Relaxed structures: BaCaGeS4

One point defect at a time was put into BaCaGeS4: Ca vacancy; Ge-on-Ca antisite. The perfect cell has 56 atoms. Its lattice was held, and the atoms relaxed.

A neutral Ca vacancy in BaCaGeS4 (P21/m), 56-atom cell, relaxed in r2SCAN:
55
Lattice="-4.1195 6.7603 -7.9904 4.1195 6.7603 7.9904 9.1877 0 -8.0153" pbc="T T T"
Ba 5.444 8.45 -12.379
S 6.58 6.697 -9.959
S 6.58 10.204 -9.959
S 6.527 3.392 -9.855
S -0.24 6.734 -9.806
Ge 1.169 8.45 -9.469
Ge 7.837 8.45 -9.523
Ge 7.892 1.69 -9.443
S 3.138 4.895 -8.639
Ca 7.216 5.224 -7.597
Ca 7.216 11.677 -7.597
Ca 0.553 5.15 -7.543
S 8.577 1.69 -7.371
S 1.72 8.45 -7.384
S 8.516 8.45 -7.43
Ge 3.902 5.098 -6.61
S 5.279 3.388 -6.226
S 5.266 6.763 -6.15
S 5.266 10.138 -6.15
S -1.451 6.78 -6.057
S 2.227 5.076 -5.16
S 8.801 5.146 -5.133
S 8.801 11.755 -5.133
Ba 3.059 8.45 -4.622
Ba 3.168 1.69 -4.49
Ba 9.665 8.45 -4.534
Ba 6.102 5.02 -3.508
Ba -0.391 5.059 -3.462
Ba 6.102 11.881 -3.508
S 6.627 1.69 -3.214
S 6.982 8.45 -2.882
S 0.416 1.69 -2.823
S 0.437 8.45 -2.84
S 10.647 6.749 -1.864
S 3.879 3.407 -1.816
S 3.945 6.746 -1.824
S 3.945 10.155 -1.824
Ge 5.305 8.45 -1.446
S 0.678 5.08 -0.563
S 7.258 5.246 -0.649
S 0.678 11.821 -0.563
Ca 8.611 8.45 -0.478
Ca 2.024 1.69 -0.364
Ca 1.979 8.45 -0.434
Ca 4.672 4.99 0.447
S 6.006 8.45 0.632
Ge 8.021 5.042 1.381
Ge 1.344 5.077 1.521
Ge 1.344 11.823 1.521
S 9.398 6.752 1.765
S 2.669 3.361 1.933
S 2.724 6.775 1.869
S 2.724 10.126 1.869
S 6.346 5.065 2.83
Ba 3.729 5.081 4.529

A neutral Ca vacancy in BaCaGeS4 (P21/m), 56-atom cell, relaxed in PBEsol:
55
Lattice="-4.0693 6.6341 -7.8882 4.0693 6.6341 7.8882 9.077 0 -7.9134" pbc="T T T"
Ba 5.39 8.293 -12.223
S 6.465 6.534 -9.838
S 6.465 10.051 -9.838
S 6.425 3.357 -9.746
S -0.261 6.579 -9.69
Ge 7.724 8.293 -9.395
Ge 7.799 1.659 -9.32
Ge 1.16 8.293 -9.346
S 3.094 4.751 -8.576
Ca 7.16 5.117 -7.49
Ca 7.16 11.468 -7.49
Ca 0.556 5.048 -7.431
S 8.395 8.293 -7.295
S 8.469 1.659 -7.241
S 1.681 8.293 -7.249
Ge 3.861 5.012 -6.551
S 5.253 3.308 -6.144
S 5.231 6.682 -6.089
S 5.231 9.903 -6.089
S -1.401 6.683 -5.958
S 2.211 4.988 -5.067
S 8.684 5.051 -5.033
S 8.684 11.534 -5.033
Ba 3.027 8.293 -4.546
Ba 9.557 8.293 -4.469
Ba 3.156 1.659 -4.429
Ba 6 4.937 -3.48
Ba 6 11.649 -3.48
Ba -0.384 4.963 -3.417
S 6.52 1.659 -3.235
S 6.887 8.293 -2.883
S 0.434 1.659 -2.808
S 0.429 8.293 -2.827
S 10.495 6.594 -1.857
S 3.808 3.372 -1.802
S 3.856 6.594 -1.81
S 3.856 9.992 -1.81
Ge 5.229 8.293 -1.416
S 7.163 5.2 -0.688
S 0.693 5.001 -0.585
S 0.693 11.584 -0.585
Ca 8.479 8.293 -0.485
Ca 1.997 1.659 -0.36
Ca 1.93 8.293 -0.426
Ca 4.626 4.903 0.457
S 5.912 8.293 0.67
Ge 7.931 4.939 1.337
Ge 1.338 4.984 1.512
Ge 1.338 11.601 1.512
S 9.322 6.643 1.744
S 2.668 3.268 1.93
S 2.725 6.679 1.869
S 2.725 9.906 1.869
S 6.281 4.963 2.821
Ba 3.685 4.988 4.471

A neutral Ge-on-Ca antisite in BaCaGeS4 (P21/m), 56-atom cell, relaxed in r2SCAN:
56
Lattice="-4.1195 6.7603 -7.9904 4.1195 6.7603 7.9904 9.1877 0 -8.0153" pbc="T T T"
Ba 5.521 8.45 -12.439
S 6.582 6.68 -9.965
S 6.582 10.221 -9.965
S 6.495 3.39 -9.867
S -0.168 6.741 -9.714
Ge 1.211 8.45 -9.482
Ge 7.796 8.45 -9.511
Ge 7.846 1.69 -9.447
S 3.164 4.899 -8.677
Ge 4.443 8.45 -8.029
Ca 7.286 5.131 -7.649
Ca 7.286 11.769 -7.649
Ca 0.552 4.929 -7.542
S 8.501 1.69 -7.365
S 2.081 8.45 -7.426
S 8.431 8.45 -7.409
Ge 3.871 5.04 -6.641
S 5.173 6.827 -6.28
S 5.173 10.074 -6.28
S 5.284 3.413 -6.203
S -1.394 6.769 -6.079
S 2.24 5.067 -5.152
S 8.805 5.103 -5.17
S 8.805 11.798 -5.17
Ba 3.132 1.69 -4.481
Ba 2.973 8.45 -4.458
Ba 9.636 8.45 -4.542
Ba -0.418 5.033 -3.456
Ba 6.127 5.026 -3.493
Ba 6.127 11.875 -3.493
S 6.72 1.69 -3.174
S 6.946 8.45 -2.898
S 0.393 1.69 -2.825
S 0.394 8.45 -2.838
S 3.916 6.749 -1.858
S 10.615 6.751 -1.876
S 3.916 10.152 -1.858
S 3.952 3.4 -1.724
Ge 5.27 8.45 -1.45
S 7.283 5.241 -0.687
S 0.754 5.069 -0.603
S 0.754 11.832 -0.603
Ca 8.582 8.45 -0.48
Ca 1.95 1.69 -0.369
Ca 1.899 8.45 -0.413
Ca 4.671 5.212 0.448
S 5.919 8.45 0.641
Ge 7.99 5.101 1.349
Ge 1.37 5.063 1.49
Ge 1.37 11.838 1.49
S 9.404 6.728 1.788
S 2.725 3.372 1.911
S 2.69 6.798 1.881
S 2.69 10.103 1.881
S 6.359 5.073 2.838
Ba 3.702 5.108 4.534

A neutral Ge-on-Ca antisite in BaCaGeS4 (P21/m), 56-atom cell, relaxed in PBEsol:
56
Lattice="-4.0693 6.6341 -7.8882 4.0693 6.6341 7.8882 9.077 0 -7.9134" pbc="T T T"
Ba 5.474 8.293 -12.282
S 6.383 3.356 -9.756
S 6.451 6.529 -9.816
S 6.451 10.056 -9.816
S -0.191 6.585 -9.608
Ge 1.193 8.293 -9.359
Ge 7.689 8.293 -9.377
Ge 7.741 1.659 -9.336
S 3.131 4.768 -8.601
Ge 4.42 8.293 -8.007
Ca 7.207 5.001 -7.528
Ca 7.207 11.584 -7.528
Ca 0.56 4.836 -7.433
S 2.061 8.293 -7.308
S 8.337 8.293 -7.275
S 8.391 1.659 -7.244
Ge 3.839 4.94 -6.557
S 5.155 6.715 -6.206
S 5.155 9.87 -6.206
S 5.248 3.304 -6.11
S -1.342 6.674 -5.992
S 2.215 4.976 -5.053
S 8.695 4.993 -5.064
S 8.695 11.593 -5.064
Ba 9.526 8.293 -4.475
Ba 3.097 1.659 -4.419
Ba 2.964 8.293 -4.412
Ba 6.03 4.936 -3.462
Ba 6.03 11.649 -3.462
Ba -0.428 4.947 -3.415
S 6.673 1.659 -3.141
S 6.853 8.293 -2.901
S 0.395 1.659 -2.823
S 0.378 8.293 -2.835
S 10.453 6.595 -1.868
S 3.829 6.592 -1.844
S 3.829 9.993 -1.844
S 3.878 3.366 -1.72
Ge 5.189 8.293 -1.435
S 7.201 5.183 -0.712
S 0.748 4.965 -0.623
S 0.748 11.62 -0.623
Ca 8.452 8.293 -0.486
Ca 1.921 1.659 -0.38
Ca 1.87 8.293 -0.42
Ca 4.629 5.115 0.455
S 5.826 8.293 0.668
Ge 7.908 5.011 1.331
Ge 1.361 4.965 1.478
Ge 1.361 11.62 1.478
S 9.317 6.647 1.779
S 2.727 3.277 1.896
S 2.684 6.7 1.872
S 2.684 9.885 1.872
S 6.284 4.975 2.836
Ba 3.641 5.004 4.473
